Relaxed structures from a DFT study of AlCl3 adsorbed on bare anatase TiO2(101)

They can include metastable forms and reference structures, such as a clean host or a free molecule. Learned potentials proposed many of the starting structures, and made any amorphous part.

A slab (AlCl3O96Ti48), relaxed in r2SCAN+rVV10 with the first 36 atoms held:
148
Lattice="11.3252 0 0 0 10.2475 0 0 0 34" pbc="T T F"
O 3.773 1.525 5
O 7.548 1.525 5
O 11.323 1.525 5
O 1.885 6.649 5
O 5.661 6.649 5
O 9.436 6.649 5
O 1.886 3.627 5.66
O 5.661 3.627 5.66
O 9.436 3.627 5.66
O 3.773 8.751 5.66
O 7.548 8.751 5.66
O 11.323 8.751 5.66
Ti 3.774 3.12 5.878
Ti 7.549 3.12 5.878
Ti 11.324 3.12 5.878
Ti 1.886 8.243 5.878
Ti 5.661 8.243 5.878
Ti 9.436 8.243 5.878
Ti 3.773 0.345 6.408
Ti 7.548 0.345 6.408
Ti 11.323 0.345 6.408
O 3.773 5.083 6.402
O 7.548 5.083 6.402
O 11.323 5.083 6.402
Ti 1.885 5.469 6.408
Ti 5.66 5.469 6.408
Ti 9.435 5.469 6.408
O 1.886 10.207 6.402
O 5.661 10.207 6.402
O 9.436 10.207 6.402
O 3.773 2.171 7.378
O 7.549 2.171 7.378
O 11.324 2.171 7.378
O 1.886 7.295 7.378
O 5.661 7.295 7.378
O 9.436 7.295 7.378
O 1.886 5.047 8.446
O 5.662 5.045 8.448
O 9.434 5.045 8.448
O 3.773 10.158 8.461
O 7.548 10.161 8.456
O 11.324 10.158 8.461
Ti 3.778 1.656 9.32
Ti 7.548 1.667 9.322
Ti 11.319 1.656 9.32
Ti 1.886 6.808 9.306
Ti 5.661 6.798 9.319
Ti 9.436 6.798 9.319
O 1.886 2.064 9.368
O 5.661 2.066 9.371
O 9.436 2.066 9.371
O 0 7.199 9.371
O 3.772 7.199 9.371
O 7.548 7.2 9.371
O 3.774 3.565 9.927
O 7.548 3.566 9.935
O 11.323 3.565 9.927
Ti 1.886 3.934 9.971
Ti 5.659 3.95 9.986
Ti 9.438 3.95 9.986
O 1.886 8.688 9.963
O 5.66 8.689 9.96
O 9.437 8.689 9.96
Ti 3.775 9.073 10.023
Ti 7.548 9.078 10.004
Ti 11.322 9.073 10.023
O 7.548 0.613 10.846
O 1.886 5.74 10.837
O 5.655 5.739 10.839
O 9.442 5.739 10.839
O 3.775 0.609 10.852
O 11.323 0.609 10.852
O 1.886 3.534 11.933
O 5.655 3.54 11.947
O 9.442 3.54 11.948
O 0.001 8.65 11.999
O 3.771 8.65 11.998
O 7.549 8.661 11.976
Ti 1.886 5.366 12.745
Ti 3.784 0.175 12.826
Ti 7.549 0.197 12.823
Ti 11.313 0.175 12.826
Ti 5.661 5.333 12.8
Ti 9.436 5.333 12.8
O 7.548 5.729 12.846
O 1.886 0.577 12.858
O 5.66 0.579 12.864
O 9.437 0.579 12.864
O 0.001 5.722 12.869
O 3.771 5.722 12.869
O 3.773 2.078 13.426
O 7.548 2.081 13.421
O 11.324 2.078 13.427
Ti 1.886 2.449 13.431
Ti 5.66 2.483 13.475
Ti 9.438 2.483 13.475
O 1.886 7.192 13.491
O 5.66 7.202 13.464
O 9.437 7.202 13.464
Ti 7.549 7.607 13.508
Ti 3.779 7.597 13.571
Ti 11.318 7.597 13.571
O 1.886 4.234 14.295
O 5.676 4.24 14.325
O 9.421 4.24 14.325
O 0.001 9.375 14.38
O 3.771 9.376 14.38
O 7.549 9.375 14.366
O 1.886 2.012 15.43
O 5.66 2.003 15.421
O 9.437 2.003 15.422
O 7.548 7.141 15.448
O 3.803 7.144 15.512
O 11.293 7.144 15.512
Ti 1.886 3.958 16.182
O 7.548 4.241 16.349
O 3.778 4.258 16.301
O 11.319 4.257 16.301
Ti 5.66 3.853 16.364
Ti 9.436 3.853 16.364
Ti 3.782 8.954 16.431
Ti 7.548 8.973 16.417
Ti 11.314 8.954 16.431
O 1.886 9.415 16.412
O 5.654 9.361 16.427
O 9.443 9.361 16.427
Ti 1.886 1.067 16.92
Ti 5.657 1.083 16.939
Ti 9.44 1.083 16.939
Ti 7.548 6.189 16.948
O 1.886 5.701 17.021
Ti 3.794 6.177 17.079
Ti 11.303 6.177 17.079
O 0.009 0.599 17.167
O 3.762 0.599 17.167
O 7.548 0.576 17.15
O 5.677 5.683 17.154
O 9.42 5.683 17.154
O 5.652 2.693 17.785
O 9.444 2.693 17.785
O 1.887 2.797 17.812
O 7.549 7.797 17.816
O 0.016 7.824 17.861
O 3.757 7.825 17.861
Al 1.888 3.629 19.38
Cl 0.149 4.954 19.462
Cl 3.625 4.957 19.461
Cl 1.889 2.184 20.893

A slab (AlCl3O96Ti48), relaxed in r2SCAN+rVV10 with the first 36 atoms held:
148
Lattice="11.3252 0 0 0 10.2475 0 0 0 34" pbc="T T F"
O 3.773 1.525 5
O 7.548 1.525 5
O 11.323 1.525 5
O 1.885 6.649 5
O 5.661 6.649 5
O 9.436 6.649 5
O 1.886 3.627 5.66
O 5.661 3.627 5.66
O 9.436 3.627 5.66
O 3.773 8.751 5.66
O 7.548 8.751 5.66
O 11.323 8.751 5.66
Ti 3.774 3.12 5.878
Ti 7.549 3.12 5.878
Ti 11.324 3.12 5.878
Ti 1.886 8.243 5.878
Ti 5.661 8.243 5.878
Ti 9.436 8.243 5.878
Ti 3.773 0.345 6.408
Ti 7.548 0.345 6.408
Ti 11.323 0.345 6.408
O 3.773 5.083 6.402
O 7.548 5.083 6.402
O 11.323 5.083 6.402
Ti 1.885 5.469 6.408
Ti 5.66 5.469 6.408
Ti 9.435 5.469 6.408
O 1.886 10.207 6.402
O 5.661 10.207 6.402
O 9.436 10.207 6.402
O 3.773 2.171 7.378
O 7.549 2.171 7.378
O 11.324 2.171 7.378
O 1.886 7.295 7.378
O 5.661 7.295 7.378
O 9.436 7.295 7.378
O 0 10.168 8.448
O 3.772 10.168 8.448
O 7.548 10.17 8.446
O 1.886 5.037 8.455
O 5.661 5.034 8.461
O 9.435 5.034 8.461
Ti 3.773 1.674 9.318
Ti 7.548 1.684 9.306
Ti 11.324 1.674 9.318
Ti 1.886 6.791 9.322
Ti 5.656 6.78 9.321
Ti 9.441 6.78 9.321
O 1.886 2.075 9.371
O 5.663 2.075 9.371
O 9.434 2.075 9.371
O 3.774 7.19 9.371
O 7.548 7.187 9.368
O 11.323 7.19 9.371
O 1.886 8.689 9.935
O 5.661 8.688 9.926
O 9.436 8.688 9.926
O 3.774 3.565 9.96
O 7.548 3.564 9.962
O 11.323 3.565 9.96
Ti 5.659 3.949 10.022
Ti 9.437 3.949 10.022
Ti 1.886 3.954 10.003
Ti 3.775 9.073 9.986
Ti 7.548 9.058 9.971
Ti 11.322 9.073 9.986
O 3.78 0.615 10.839
O 7.548 0.616 10.837
O 11.317 0.615 10.839
O 1.886 5.736 10.846
O 5.659 5.732 10.851
O 9.438 5.732 10.851
O 3.779 8.663 11.947
O 7.548 8.658 11.932
O 11.317 8.663 11.947
O 1.886 3.537 11.976
O 5.663 3.525 11.998
O 9.433 3.525 11.998
Ti 7.548 0.241 12.745
Ti 3.773 0.208 12.799
Ti 11.324 0.209 12.799
O 1.886 0.604 12.845
Ti 1.886 5.32 12.823
Ti 5.65 5.298 12.826
Ti 9.446 5.298 12.826
O 5.664 0.597 12.869
O 9.433 0.597 12.869
O 3.774 5.702 12.864
O 7.548 5.7 12.857
O 11.323 5.702 12.864
O 1.886 7.204 13.42
O 5.661 7.201 13.425
O 9.436 7.201 13.425
Ti 7.548 7.572 13.431
O 3.774 2.077 13.464
O 7.548 2.067 13.491
O 11.323 2.077 13.464
Ti 1.886 2.482 13.508
Ti 3.775 7.606 13.475
Ti 11.322 7.606 13.475
Ti 5.655 2.472 13.57
Ti 9.441 2.472 13.57
O 0.014 9.363 14.325
O 3.758 9.363 14.325
O 7.549 9.356 14.294
O 1.886 4.25 14.366
O 5.664 4.25 14.38
O 9.433 4.25 14.38
O 1.886 2.015 15.448
O 3.774 7.126 15.421
O 7.548 7.133 15.428
O 11.323 7.126 15.421
O 5.63 2.019 15.511
O 9.467 2.019 15.511
Ti 7.549 9.081 16.182
O 5.657 9.38 16.299
O 9.441 9.379 16.3
Ti 1.886 3.848 16.416
Ti 5.652 3.829 16.43
Ti 9.445 3.829 16.431
O 3.78 4.236 16.427
O 11.316 4.236 16.427
O 7.548 4.288 16.411
Ti 3.775 8.975 16.365
Ti 11.323 8.975 16.364
O 1.886 9.362 16.351
Ti 1.886 1.064 16.948
Ti 3.777 6.205 16.938
Ti 7.548 6.188 16.918
Ti 11.319 6.205 16.938
O 7.549 0.576 17.019
Ti 5.64 1.052 17.078
Ti 9.457 1.052 17.078
O 1.886 5.698 17.15
O 0.014 0.558 17.154
O 3.758 0.558 17.154
O 5.672 5.721 17.167
O 9.425 5.721 17.166
O 1.886 2.672 17.816
O 3.783 7.814 17.785
O 11.314 7.814 17.785
O 7.549 7.919 17.809
O 5.677 2.699 17.86
O 9.419 2.699 17.86
Al 7.55 8.748 19.377
Cl 5.811 10.073 19.461
Cl 9.287 10.074 19.461
Cl 7.55 7.291 20.88
